Relaxed structures: P6/mmm CoSn(0001) on F-43m YNiSb(110)

5 cells of CoSn(0001) on 4 of YNiSb(110), with [1-100] along [1-10]; the film is strained by −1.5% and −3.5% in the plane and +1.5% along its normal. The learned potential PET-MAD placed the film on the substrate, for up to three pairs of terminations. DFT then relaxed up to 6 Å on each side of the interface, with the rest of the substrate held and the rest of the film rigid, and the same atoms of each slab alone.

The interface (45 Co, 40 Ni, 40 Sb, 45 Sn and 40 Y atoms), relaxed in r2SCAN+rVV10:
210
Lattice="-8.9265 0 0 -4.4633 -12.624 0 0 0 48" pbc="T T F"
Sb -11.158 -12.559 7.453
Sb -6.695 -12.559 7.453
Y -11.161 -9.423 7.514
Y -6.698 -9.423 7.514
Sb -6.695 -6.247 7.453
Sb -2.231 -6.247 7.453
Y -6.698 -3.111 7.514
Y -2.234 -3.111 7.514
Ni -8.93 -11.112 7.705
Ni -4.467 -11.112 7.705
Ni -8.93 -4.8 7.705
Ni -4.467 -4.8 7.705
Sb -8.929 -9.456 9.74
Sb -4.465 -9.456 9.74
Sb -8.929 -3.144 9.74
Sb -4.466 -3.144 9.74
Ni -11.158 -7.913 9.756
Ni -6.695 -7.913 9.756
Y -8.926 -6.318 9.763
Y -4.463 -6.318 9.763
Ni -6.695 -1.601 9.756
Ni -2.232 -1.601 9.756
Y -8.926 -0.006 9.763
Y -4.463 -0.006 9.763
Ni -8.927 -11.046 11.989
Ni -4.463 -11.046 11.989
Y -11.158 -9.468 11.989
Y -6.695 -9.468 11.989
Sb -6.695 -6.312 11.989
Sb -2.232 -6.312 11.989
Ni -8.927 -4.734 11.989
Ni -4.463 -4.734 11.989
Y -6.695 -3.156 11.989
Y -2.232 -3.156 11.989
Sb -6.695 0 11.989
Sb -2.232 0 11.989
Sb -8.926 -9.468 14.221
Sb -4.463 -9.468 14.221
Ni -11.158 -7.89 14.221
Ni -6.695 -7.89 14.221
Y -8.927 -6.312 14.221
Y -4.463 -6.312 14.221
Sb -8.927 -3.156 14.221
Sb -4.463 -3.156 14.221
Ni -6.695 -1.578 14.221
Ni -2.232 -1.578 14.221
Y -4.463 0 14.221
Y 0 0 14.221
Ni -8.927 -11.046 16.452
Ni -4.463 -11.046 16.452
Y -11.158 -9.468 16.452
Y -6.695 -9.468 16.452
Sb -6.695 -6.312 16.452
Sb -2.232 -6.312 16.452
Ni -8.927 -4.734 16.452
Ni -4.463 -4.734 16.452
Y -6.695 -3.156 16.452
Y -2.232 -3.156 16.452
Sb -6.695 0 16.452
Sb -2.232 0 16.452
Sb -8.926 -9.468 18.684
Sb -4.463 -9.468 18.684
Ni -11.158 -7.89 18.684
Ni -6.695 -7.89 18.684
Y -8.927 -6.312 18.684
Y -4.463 -6.312 18.684
Sb -8.927 -3.156 18.684
Sb -4.463 -3.156 18.684
Ni -6.695 -1.578 18.684
Ni -2.232 -1.578 18.684
Y -4.463 0 18.684
Y 0 0 18.684
Ni -8.927 -11.046 20.916
Ni -4.463 -11.046 20.916
Y -11.158 -9.468 20.916
Y -6.695 -9.468 20.916
Sb -6.695 -6.312 20.916
Sb -2.232 -6.312 20.916
Ni -8.927 -4.734 20.916
Ni -4.463 -4.734 20.916
Y -6.695 -3.156 20.916
Y -2.232 -3.156 20.916
Sb -6.695 0 20.916
Sb -2.232 0 20.916
Sb -8.902 -9.46 23.123
Sb -4.482 -9.462 23.133
Ni -11.155 -7.872 23.126
Sb -4.467 -3.167 23.148
Ni -6.698 -1.598 23.144
Ni -2.233 -1.591 23.123
Y -8.911 -0.013 23.122
Y -4.483 -0.015 23.126
Ni -6.691 -7.894 23.163
Y -8.923 -6.313 23.173
Y -4.46 -6.313 23.176
Sb -8.926 -3.167 23.151
Sb -6.688 -12.622 25.267
Ni -8.914 -11.044 25.283
Ni -4.471 -11.049 25.298
Y -11.141 -9.517 25.263
Y -6.699 -9.48 25.417
Sb -6.686 -6.332 25.447
Ni -8.917 -4.764 25.405
Ni -4.477 -4.781 25.416
Y -6.689 -3.161 25.383
Y -2.246 -3.19 25.368
Sb -6.715 -0.01 25.391
Sb -11.149 -6.348 25.455
Y -8.795 -12.544 27.507
Ni -11.166 -8.066 27.506
Ni -2.278 -1.58 27.456
Y -4.614 -12.543 27.589
Sb -9.045 -9.512 27.632
Sb -4.311 -9.521 27.583
Sb -8.919 -3.016 27.567
Sb -4.513 -3.002 27.617
Y -8.87 -6.26 27.73
Y -4.452 -6.311 27.745
Ni -6.744 -1.501 27.673
Ni -6.721 -8.12 27.79
Sn -11.005 -12.342 29.658
Co -10.988 -9.749 29.694
Co -6.535 -12.415 29.819
Co -8.771 -11.081 29.802
Co -4.275 -11.034 29.823
Sn -6.522 -9.871 29.785
Co -8.651 -8.491 29.92
Co -4.298 -8.477 29.912
Sn -10.968 -7.224 29.908
Sn -6.507 -4.797 29.913
Co -6.475 -2.311 29.891
Sn -2.027 -2.299 29.899
Co -8.668 -1.082 29.942
Co -4.267 -1.07 29.93
Co -6.499 -7.226 30.025
Co -8.727 -3.627 29.972
Co -4.253 -3.632 30.002
Co -2.027 -4.79 30.137
Co -8.695 -6.051 30.229
Co -4.28 -6.016 30.238
Sn -5.019 -12.363 31.945
Sn -9.511 -9.842 31.939
Sn -7.989 -12.352 31.965
Sn -3.493 -9.845 31.961
Sn -7.939 -2.275 32.042
Sn -5.026 -2.271 32.041
Sn -7.949 -7.382 32.144
Sn -5.028 -7.371 32.132
Sn -9.475 -4.765 32.168
Sn -3.487 -4.761 32.185
Sn -10.955 -12.37 34.114
Co -6.491 -12.373 34.112
Co -8.735 -11.11 34.122
Co -4.254 -11.114 34.123
Sn -6.49 -9.868 34.148
Co -10.951 -9.848 34.097
Co -8.716 -0.998 34.13
Co -4.26 -1.002 34.131
Co -8.739 -8.618 34.175
Co -4.243 -8.613 34.172
Co -6.488 -7.351 34.212
Sn -10.952 -7.327 34.151
Co -8.72 -6.071 34.193
Co -4.256 -6.073 34.196
Sn -6.487 -4.805 34.178
Co -2.019 -4.784 34.223
Co -8.706 -3.518 34.202
Co -4.271 -3.517 34.205
Co -6.486 -2.268 34.167
Sn -2.024 -2.257 34.155
Sn -7.966 -12.373 36.281
Sn -5.011 -12.373 36.28
Sn -9.474 -9.848 36.28
Sn -3.502 -9.848 36.281
Sn -7.966 -7.323 36.281
Sn -5.011 -7.324 36.28
Sn -9.474 -4.799 36.28
Sn -3.502 -4.798 36.281
Sn -7.966 -2.273 36.281
Sn -5.011 -2.274 36.28
Sn -10.955 -12.373 38.442
Co -6.489 -12.373 38.381
Co -8.723 -11.112 38.389
Co -4.26 -11.11 38.388
Co -10.952 -9.848 38.381
Sn -6.492 -9.848 38.442
Co -8.723 -8.585 38.388
Co -4.26 -8.587 38.389
Sn -10.955 -7.323 38.442
Co -6.489 -7.323 38.381
Co -8.723 -6.062 38.389
Co -4.26 -6.06 38.388
Sn -6.492 -4.799 38.442
Co -2.026 -4.798 38.381
Co -8.723 -3.535 38.388
Co -4.26 -3.538 38.389
Co -6.489 -2.273 38.381
Sn -2.029 -2.274 38.442
Co -8.723 -1.013 38.389
Co -4.26 -1.011 38.388
Sn -7.964 -12.372 40.561
Sn -5.014 -12.373 40.562
Sn -9.477 -9.848 40.562
Sn -3.501 -9.848 40.561
Sn -7.964 -7.323 40.561
Sn -5.014 -7.323 40.562
Sn -9.477 -4.798 40.562
Sn -3.501 -4.798 40.561
Sn -7.964 -2.273 40.561
Sn -5.014 -2.274 40.562

The strained slab of P6/mmm CoSn(0001) alone (45 Co and 45 Sn atoms), relaxed in r2SCAN+rVV10:
90
Lattice="-8.9265 0 0 -4.4633 -12.624 0 0 0 24" pbc="T T F"
Sn -10.97 -12.381 6.486
Sn -6.506 -9.856 6.486
Sn -10.97 -7.332 6.487
Sn -6.507 -4.807 6.486
Sn -2.043 -2.282 6.487
Co -6.486 -12.383 6.924
Co -8.727 -11.134 6.913
Co -4.272 -11.12 6.913
Co -10.949 -9.858 6.924
Co -8.735 -8.595 6.913
Co -4.264 -8.609 6.912
Co -6.485 -7.333 6.924
Co -8.727 -6.084 6.912
Co -4.272 -6.069 6.913
Co -2.022 -4.808 6.924
Co -4.263 -3.56 6.913
Co -8.736 -3.546 6.913
Co -6.486 -2.284 6.924
Co -8.726 -1.034 6.912
Co -4.272 -1.021 6.913
Sn -7.963 -12.39 8.961
Sn -5.015 -12.39 8.962
Sn -9.478 -9.866 8.962
Sn -3.5 -9.865 8.961
Sn -7.963 -7.34 8.961
Sn -5.014 -7.34 8.962
Sn -9.477 -4.816 8.963
Sn -3.5 -4.815 8.962
Sn -7.963 -2.291 8.961
Sn -5.014 -2.291 8.962
Sn -10.952 -12.39 11.051
Co -6.489 -12.39 11.073
Co -8.72 -11.127 11.068
Co -4.257 -11.127 11.068
Co -10.952 -9.865 11.073
Sn -6.489 -9.865 11.051
Co -8.72 -8.602 11.068
Co -4.257 -8.603 11.068
Sn -10.952 -7.34 11.051
Co -6.489 -7.34 11.073
Co -8.72 -6.078 11.068
Co -4.257 -6.078 11.068
Sn -6.489 -4.815 11.051
Co -2.026 -4.815 11.074
Co -8.72 -3.553 11.068
Co -4.257 -3.553 11.068
Co -6.489 -2.29 11.073
Sn -2.025 -2.29 11.051
Co -8.72 -1.028 11.068
Co -4.257 -1.028 11.068
Sn -7.966 -12.389 13.186
Sn -5.011 -12.39 13.186
Sn -9.474 -9.865 13.186
Sn -3.502 -9.864 13.186
Sn -7.966 -7.34 13.186
Sn -5.011 -7.34 13.186
Sn -9.474 -4.815 13.186
Sn -3.502 -4.815 13.186
Sn -7.966 -2.29 13.186
Sn -5.011 -2.29 13.186
Sn -10.955 -12.389 15.348
Co -6.489 -12.389 15.287
Co -8.723 -11.128 15.294
Co -4.26 -11.126 15.293
Co -10.952 -9.864 15.287
Sn -6.492 -9.865 15.348
Co -8.723 -8.601 15.293
Co -4.26 -8.604 15.294
Sn -10.955 -7.34 15.348
Co -6.489 -7.339 15.287
Co -8.723 -6.079 15.294
Co -4.26 -6.077 15.293
Sn -6.492 -4.815 15.348
Co -2.026 -4.815 15.287
Co -8.723 -3.552 15.293
Co -4.26 -3.554 15.294
Co -6.489 -2.29 15.287
Sn -2.029 -2.29 15.348
Co -8.723 -1.029 15.294
Co -4.26 -1.027 15.293
Sn -7.964 -12.389 17.466
Sn -5.014 -12.389 17.467
Sn -9.477 -9.864 17.467
Sn -3.501 -9.864 17.466
Sn -7.964 -7.339 17.466
Sn -5.014 -7.34 17.467
Sn -9.477 -4.815 17.467
Sn -3.501 -4.814 17.466
Sn -7.964 -2.29 17.466
Sn -5.014 -2.29 17.467

The interface (45 Co, 40 Ni, 40 Sb, 45 Sn and 40 Y atoms), relaxed in r2SCAN+rVV10:
210
Lattice="-8.9265 0 0 -4.4633 -12.624 0 0 0 48" pbc="T T F"
Sb -11.158 -12.559 6.68
Sb -6.695 -12.559 6.68
Y -11.161 -9.423 6.74
Y -6.698 -9.423 6.74
Sb -6.695 -6.247 6.68
Sb -2.231 -6.247 6.68
Y -6.698 -3.111 6.74
Y -2.234 -3.111 6.74
Ni -8.93 -11.112 6.931
Ni -4.467 -11.112 6.931
Ni -8.93 -4.8 6.931
Ni -4.467 -4.8 6.931
Sb -8.929 -9.456 8.966
Sb -4.465 -9.456 8.966
Ni -11.158 -7.913 8.983
Ni -6.695 -7.913 8.983
Y -8.926 -6.318 8.989
Y -4.463 -6.318 8.989
Sb -8.929 -3.144 8.966
Sb -4.466 -3.144 8.966
Ni -6.695 -1.601 8.983
Ni -2.232 -1.601 8.983
Y -8.926 -0.006 8.989
Y -4.463 -0.006 8.989
Ni -8.927 -11.046 11.216
Ni -4.463 -11.046 11.216
Y -11.158 -9.468 11.216
Y -6.695 -9.468 11.216
Sb -6.695 -6.312 11.216
Sb -2.232 -6.312 11.216
Ni -8.927 -4.734 11.216
Ni -4.463 -4.734 11.216
Y -6.695 -3.156 11.216
Y -2.232 -3.156 11.216
Sb -6.695 0 11.216
Sb -2.232 0 11.216
Sb -8.926 -9.468 13.447
Sb -4.463 -9.468 13.447
Ni -11.158 -7.89 13.447
Ni -6.695 -7.89 13.447
Y -8.927 -6.312 13.447
Y -4.463 -6.312 13.447
Sb -8.927 -3.156 13.447
Sb -4.463 -3.156 13.447
Ni -6.695 -1.578 13.447
Ni -2.232 -1.578 13.447
Y -4.463 0 13.447
Y 0 0 13.447
Ni -8.927 -11.046 15.679
Ni -4.463 -11.046 15.679
Y -11.158 -9.468 15.679
Y -6.695 -9.468 15.679
Sb -6.695 -6.312 15.679
Sb -2.232 -6.312 15.679
Ni -8.927 -4.734 15.679
Ni -4.463 -4.734 15.679
Y -6.695 -3.156 15.679
Y -2.232 -3.156 15.679
Sb -6.695 0 15.679
Sb -2.232 0 15.679
Sb -8.926 -9.468 17.91
Sb -4.463 -9.468 17.91
Ni -11.158 -7.89 17.91
Ni -6.695 -7.89 17.91
Y -8.927 -6.312 17.91
Y -4.463 -6.312 17.91
Sb -8.927 -3.156 17.91
Sb -4.463 -3.156 17.91
Ni -6.695 -1.578 17.91
Ni -2.232 -1.578 17.91
Y -4.463 0 17.91
Y 0 0 17.91
Ni -8.927 -11.046 20.142
Ni -4.463 -11.046 20.142
Y -11.158 -9.468 20.142
Y -6.695 -9.468 20.142
Sb -6.695 -6.312 20.142
Sb -2.232 -6.312 20.142
Ni -8.927 -4.734 20.142
Ni -4.463 -4.734 20.142
Y -6.695 -3.156 20.142
Y -2.232 -3.156 20.142
Sb -6.695 0 20.142
Sb -2.232 0 20.142
Ni -6.691 -1.563 22.343
Sb -8.918 -9.47 22.355
Sb -4.466 -9.469 22.358
Ni -11.159 -7.884 22.359
Ni -6.692 -7.882 22.359
Y -8.912 -6.314 22.395
Y -4.477 -6.311 22.39
Sb -8.945 -3.159 22.357
Sb -4.443 -3.16 22.364
Ni -2.229 -1.577 22.384
Y -4.455 -0.003 22.386
Y -0.001 -0.001 22.385
Y -11.143 -9.517 24.545
Y -6.696 -3.187 24.501
Sb -11.15 -12.623 24.618
Ni -8.897 -11.087 24.637
Ni -4.475 -11.069 24.625
Y -6.696 -9.439 24.572
Sb -2.252 -6.311 24.602
Ni -8.943 -4.754 24.614
Y -2.231 -3.149 24.628
Sb -6.683 -12.62 24.66
Sb -6.669 -6.285 24.693
Ni -4.442 -4.768 24.658
Ni -11.134 -7.945 26.634
Ni -6.696 -1.556 26.638
Sb -8.837 -9.402 26.794
Sb -4.522 -9.349 26.756
Ni -6.674 -7.768 26.803
Sb -8.82 -3.073 26.789
Sb -4.571 -3.093 26.78
Y -9.082 -6.186 26.942
Ni -2.217 -1.76 26.878
Y -8.874 -12.572 26.959
Y -4.462 -12.495 26.965
Y -4.203 -6.165 27.171
Sn -2.229 -3.714 28.711
Sn -6.687 -11.233 28.859
Sn -6.739 -6.407 28.943
Sn -11.143 -8.515 28.956
Sn -6.696 -1.092 28.989
Sn -5.224 -3.667 30.537
Sn -9.711 -11.23 30.617
Sn -0.769 -1.134 30.601
Sn -5.243 -8.711 30.676
Sn -9.689 -6.189 30.723
Co -11.963 -10.013 30.838
Co -5.168 -6.181 30.837
Co -7.507 -4.878 30.85
Co -3.001 -2.342 30.808
Co -7.52 -12.56 30.87
Co -12.004 -12.411 30.899
Co -5.179 -11.232 30.875
Co -7.509 -9.929 30.892
Co -3.01 -4.944 30.85
Co -9.65 -3.663 30.918
Co -7.504 -2.486 30.899
Co -5.14 -1.136 30.89
Co -9.635 -8.719 30.966
Co -7.521 -7.539 30.984
Co -3.067 -7.361 30.954
Sn -6.707 -11.252 32.943
Sn -6.7 -6.171 32.941
Sn -2.251 -3.636 32.943
Sn -6.709 -1.126 32.934
Sn -12.693 -11.215 33.011
Sn -11.197 -8.7 32.963
Sn -8.225 -8.735 33.046
Sn -3.768 -6.132 33
Sn -8.223 -3.662 33.01
Sn -3.757 -1.146 33.001
Co -11.932 -12.489 35.089
Co -7.467 -12.489 35.088
Sn -9.7 -11.226 35.086
Co -5.235 -11.225 35.088
Co -11.93 -9.964 35.088
Co -7.469 -9.964 35.089
Co -9.699 -8.7 35.088
Sn -5.237 -8.701 35.086
Co -7.467 -7.439 35.088
Co -3.006 -7.44 35.089
Sn -9.7 -6.176 35.086
Co -5.235 -6.176 35.088
Co -7.469 -4.915 35.089
Co -3.004 -4.914 35.088
Co -9.699 -3.651 35.088
Sn -5.237 -3.652 35.086
Co -7.467 -2.39 35.088
Co -3.006 -2.39 35.089
Co -5.235 -1.126 35.088
Sn -0.773 -1.127 35.086
Sn -12.684 -11.225 37.242
Sn -6.71 -11.225 37.155
Sn -11.174 -8.7 37.155
Sn -8.221 -8.7 37.242
Sn -6.71 -6.176 37.155
Sn -3.758 -6.176 37.242
Sn -8.221 -3.651 37.242
Sn -2.247 -3.651 37.155
Sn -6.71 -1.126 37.155
Sn -3.758 -1.126 37.242
Co -11.905 -12.549 39.288
Co -7.445 -12.431 39.286
Co -5.301 -11.227 39.281
Co -7.442 -10.024 39.288
Co -11.908 -9.906 39.286
Co -9.764 -8.702 39.281
Co -2.978 -7.499 39.288
Co -7.445 -7.382 39.286
Co -5.301 -6.177 39.281
Co -7.442 -4.974 39.288
Co -2.981 -4.857 39.286
Co -9.764 -3.652 39.281
Co -2.978 -2.45 39.288
Co -7.445 -2.332 39.286
Co -5.301 -1.127 39.281
Sn -9.712 -11.226 39.561
Sn -5.249 -8.701 39.561
Sn -9.712 -6.177 39.561
Sn -5.249 -3.652 39.561
Sn -0.785 -1.127 39.561
Sn -12.682 -11.228 41.319
Sn -8.219 -8.704 41.319
Sn -3.756 -6.179 41.319
Sn -8.219 -3.654 41.319
Sn -3.756 -1.129 41.319

The strained slab of P6/mmm CoSn(0001) alone (45 Co and 45 Sn atoms), relaxed in r2SCAN+rVV10:
90
Lattice="-8.9265 0 0 -4.4633 -12.624 0 0 0 25.6" pbc="T T F"
Sn -6.701 -11.242 6.581
Sn -11.166 -8.717 6.581
Sn -6.702 -6.192 6.581
Sn -2.239 -3.667 6.581
Sn -6.702 -1.143 6.581
Sn -9.684 -11.238 8.32
Sn -5.221 -8.713 8.32
Sn -9.684 -6.189 8.32
Sn -5.221 -3.664 8.32
Sn -0.757 -1.139 8.32
Co -7.498 -12.572 8.601
Co -11.96 -12.432 8.6
Co -5.151 -11.238 8.607
Co -11.961 -10.047 8.601
Co -7.497 -9.908 8.6
Co -9.614 -8.713 8.607
Co -7.498 -7.523 8.601
Co -3.034 -7.383 8.6
Co -5.151 -6.188 8.607
Co -3.035 -4.998 8.601
Co -7.497 -4.858 8.6
Co -9.614 -3.664 8.607
Co -7.498 -2.473 8.601
Co -3.033 -2.333 8.6
Co -5.151 -1.139 8.607
Sn -12.681 -11.24 10.736
Sn -6.703 -11.24 10.651
Sn -11.167 -8.715 10.652
Sn -8.218 -8.716 10.736
Sn -6.703 -6.19 10.651
Sn -3.755 -6.191 10.736
Sn -8.218 -3.666 10.736
Sn -2.24 -3.665 10.652
Sn -6.703 -1.141 10.651
Sn -3.754 -1.141 10.736
Co -11.926 -12.503 12.802
Co -7.46 -12.503 12.801
Sn -9.694 -11.24 12.799
Co -5.229 -11.239 12.8
Co -11.924 -9.978 12.801
Co -7.463 -9.979 12.802
Co -9.692 -8.714 12.8
Sn -5.23 -8.716 12.799
Co -7.46 -7.453 12.801
Co -2.999 -7.454 12.802
Sn -9.694 -6.191 12.799
Co -5.229 -6.19 12.8
Co -7.463 -4.929 12.802
Co -2.997 -4.929 12.801
Co -9.692 -3.665 12.8
Sn -5.23 -3.666 12.799
Co -7.46 -2.404 12.801
Co -2.999 -2.404 12.802
Co -5.229 -1.14 12.8
Sn -0.767 -1.141 12.799
Sn -6.704 -11.239 14.868
Sn -11.167 -8.715 14.868
Sn -6.704 -6.19 14.868
Sn -2.241 -3.665 14.868
Sn -6.704 -1.14 14.868
Sn -12.678 -11.239 14.955
Sn -8.215 -8.715 14.955
Sn -3.751 -6.19 14.955
Sn -8.215 -3.665 14.955
Sn -3.751 -1.14 14.955
Co -11.898 -12.563 17
Co -7.438 -12.445 16.999
Co -5.295 -11.241 16.994
Co -7.435 -10.038 17
Co -11.901 -9.921 16.999
Co -9.758 -8.716 16.994
Co -2.972 -7.513 17
Co -7.438 -7.396 16.999
Co -5.295 -6.191 16.994
Co -7.435 -4.989 17
Co -2.975 -4.871 16.999
Co -9.758 -3.666 16.994
Co -2.972 -2.464 17
Co -7.438 -2.346 16.999
Co -5.295 -1.142 16.994
Sn -9.706 -11.24 17.274
Sn -5.242 -8.716 17.274
Sn -9.706 -6.191 17.274
Sn -5.242 -3.666 17.274
Sn -0.779 -1.141 17.274
Sn -12.676 -11.243 19.032
Sn -8.213 -8.718 19.032
Sn -3.749 -6.193 19.032
Sn -8.213 -3.668 19.032
Sn -3.749 -1.143 19.032

The interface (45 Co, 40 Ni, 40 Sb, 45 Sn and 40 Y atoms), relaxed in r2SCAN+rVV10:
210
Lattice="-8.9265 0 0 -4.4633 -12.624 0 0 0 48" pbc="T T F"
Sb -11.158 -12.559 7.201
Sb -6.695 -12.559 7.201
Sb -6.695 -6.247 7.201
Sb -2.231 -6.247 7.201
Y -11.161 -9.423 7.262
Y -6.698 -9.423 7.262
Y -6.698 -3.111 7.262
Y -2.234 -3.111 7.262
Ni -8.93 -11.112 7.453
Ni -4.467 -11.112 7.453
Ni -8.93 -4.8 7.453
Ni -4.467 -4.8 7.453
Sb -8.929 -9.456 9.487
Sb -4.465 -9.456 9.487
Ni -11.158 -7.913 9.504
Ni -6.695 -7.913 9.504
Y -8.926 -6.318 9.511
Y -4.463 -6.318 9.511
Sb -8.929 -3.144 9.487
Sb -4.466 -3.144 9.487
Ni -6.695 -1.601 9.504
Ni -2.232 -1.601 9.504
Y -8.926 -0.006 9.511
Y -4.463 -0.006 9.511
Ni -8.927 -11.046 11.737
Ni -4.463 -11.046 11.737
Y -11.158 -9.468 11.737
Y -6.695 -9.468 11.737
Sb -6.695 -6.312 11.737
Sb -2.232 -6.312 11.737
Ni -8.927 -4.734 11.737
Ni -4.463 -4.734 11.737
Y -6.695 -3.156 11.737
Y -2.232 -3.156 11.737
Sb -6.695 0 11.737
Sb -2.232 0 11.737
Sb -8.926 -9.468 13.968
Sb -4.463 -9.468 13.968
Ni -11.158 -7.89 13.968
Ni -6.695 -7.89 13.968
Y -8.927 -6.312 13.968
Y -4.463 -6.312 13.968
Sb -8.927 -3.156 13.968
Sb -4.463 -3.156 13.968
Ni -6.695 -1.578 13.968
Ni -2.232 -1.578 13.968
Y -4.463 0 13.968
Y 0 0 13.968
Ni -8.927 -11.046 16.2
Ni -4.463 -11.046 16.2
Y -11.158 -9.468 16.2
Y -6.695 -9.468 16.2
Sb -6.695 -6.312 16.2
Sb -2.232 -6.312 16.2
Ni -8.927 -4.734 16.2
Ni -4.463 -4.734 16.2
Y -6.695 -3.156 16.2
Y -2.232 -3.156 16.2
Sb -6.695 0 16.2
Sb -2.232 0 16.2
Sb -8.926 -9.468 18.432
Sb -4.463 -9.468 18.432
Ni -11.158 -7.89 18.432
Ni -6.695 -7.89 18.432
Y -8.927 -6.312 18.432
Y -4.463 -6.312 18.432
Sb -8.927 -3.156 18.432
Sb -4.463 -3.156 18.432
Ni -6.695 -1.578 18.432
Ni -2.232 -1.578 18.432
Y -4.463 0 18.432
Y 0 0 18.432
Ni -8.927 -11.046 20.663
Ni -4.463 -11.046 20.663
Y -11.158 -9.468 20.663
Y -6.695 -9.468 20.663
Sb -6.695 -6.312 20.663
Sb -2.232 -6.312 20.663
Ni -8.927 -4.734 20.663
Ni -4.463 -4.734 20.663
Y -6.695 -3.156 20.663
Y -2.232 -3.156 20.663
Sb -6.695 0 20.663
Sb -2.232 0 20.663
Sb -8.927 -9.476 22.912
Sb -4.464 -9.476 22.87
Ni -11.155 -7.888 22.878
Ni -6.698 -7.888 22.877
Y -8.927 -6.314 22.892
Y -4.464 -6.313 22.886
Sb -8.927 -3.164 22.903
Sb -4.463 -3.158 22.908
Ni -6.69 -1.581 22.903
Ni -2.237 -1.581 22.903
Y -8.927 -0.027 22.876
Y -4.464 -0.014 22.87
Ni -4.464 -11.085 25.017
Sb -11.099 -12.585 25.119
Sb -6.754 -12.583 25.116
Ni -8.928 -11.103 25.129
Y -11.213 -9.405 25.142
Y -6.643 -9.405 25.141
Sb -6.693 -6.232 25.104
Sb -2.233 -6.232 25.104
Ni -8.927 -4.738 25.144
Ni -4.464 -4.739 25.119
Y -6.718 -3.099 25.163
Y -2.21 -3.099 25.165
Sb -8.927 -9.476 27.15
Y -8.928 -0.151 27.17
Sb -4.465 -9.73 27.314
Y -4.462 -6.602 27.317
Sb -4.464 -3.272 27.313
Y -8.928 -6.403 27.433
Sb -8.926 -3.194 27.361
Y -8.926 -12.598 27.601
Ni -6.614 -1.693 27.699
Ni -2.314 -1.697 27.703
Ni -11.149 -8.814 27.99
Ni -6.707 -8.815 27.992
Sn -7.384 -0.151 29.862
Sn -1.546 -0.152 29.862
Sn -10.423 -10.225 29.983
Sn -7.435 -10.225 29.982
Sn -5.942 -7.623 30.01
Sn -2.987 -7.624 30.011
Sn -10.413 -5.169 29.951
Sn -7.444 -5.168 29.951
Sn -5.96 -2.666 29.997
Sn -2.97 -2.666 29.999
Sn -4.465 -10.217 32.025
Sn -8.929 -2.64 32.036
Co -8.929 -0.124 32.002
Sn -4.465 -0.118 32.05
Co -11.179 -11.495 32.077
Co -6.678 -11.494 32.075
Co -8.929 -10.205 32.078
Co -11.164 -8.948 32.094
Co -6.693 -8.948 32.094
Sn -8.929 -7.68 32.055
Co -4.465 -7.707 32.123
Co -11.16 -6.427 32.132
Co -6.698 -6.427 32.131
Co -8.929 -5.161 32.097
Sn -4.466 -5.174 32.091
Co -6.709 -3.912 32.075
Co -2.223 -3.913 32.075
Co -4.466 -2.643 32.06
Co -6.712 -1.362 32.085
Co -2.219 -1.362 32.086
Sn -10.406 -10.229 34.173
Sn -7.452 -10.229 34.173
Sn -5.944 -7.697 34.202
Sn -2.987 -7.697 34.202
Sn -10.405 -5.159 34.192
Sn -7.453 -5.159 34.192
Sn -5.939 -2.637 34.171
Sn -2.992 -2.637 34.171
Sn -7.463 -0.121 34.181
Sn -1.467 -0.121 34.181
Co -11.16 -11.481 36.307
Co -6.699 -11.482 36.307
Co -8.928 -10.218 36.306
Sn -4.466 -10.219 36.305
Co -11.162 -8.957 36.307
Co -6.696 -8.957 36.307
Sn -8.929 -7.694 36.305
Co -4.465 -7.693 36.306
Co -11.16 -6.432 36.307
Co -6.699 -6.432 36.307
Co -8.928 -5.168 36.306
Sn -4.466 -5.169 36.305
Co -6.696 -3.907 36.307
Co -2.235 -3.907 36.307
Sn -8.929 -2.644 36.305
Co -4.465 -2.643 36.306
Co -6.699 -1.383 36.307
Co -2.233 -1.382 36.307
Co -8.928 -0.118 36.306
Sn -4.466 -0.119 36.305
Sn -10.403 -10.217 38.418
Sn -7.451 -10.218 38.417
Sn -5.94 -7.692 38.418
Sn -2.988 -7.693 38.417
Sn -10.403 -5.168 38.418
Sn -7.451 -5.168 38.417
Sn -5.94 -2.643 38.418
Sn -2.988 -2.643 38.417
Sn -7.451 -0.119 38.417
Sn -1.476 -0.118 38.418
Co -11.165 -11.481 40.466
Co -6.698 -11.482 40.466
Co -8.927 -10.215 40.456
Co -11.161 -8.958 40.466
Co -6.702 -8.956 40.466
Co -4.464 -7.69 40.456
Co -11.166 -6.431 40.466
Co -6.698 -6.433 40.466
Co -8.927 -5.165 40.456
Co -6.702 -3.906 40.466
Co -2.235 -3.908 40.466
Co -4.464 -2.641 40.456
Co -6.698 -1.383 40.466
Co -2.239 -1.381 40.466
Co -8.927 -0.116 40.456
Sn -4.467 -10.215 40.847
Sn -8.93 -7.69 40.847
Sn -4.467 -5.165 40.847
Sn -8.93 -2.64 40.847
Sn -4.467 -0.116 40.847
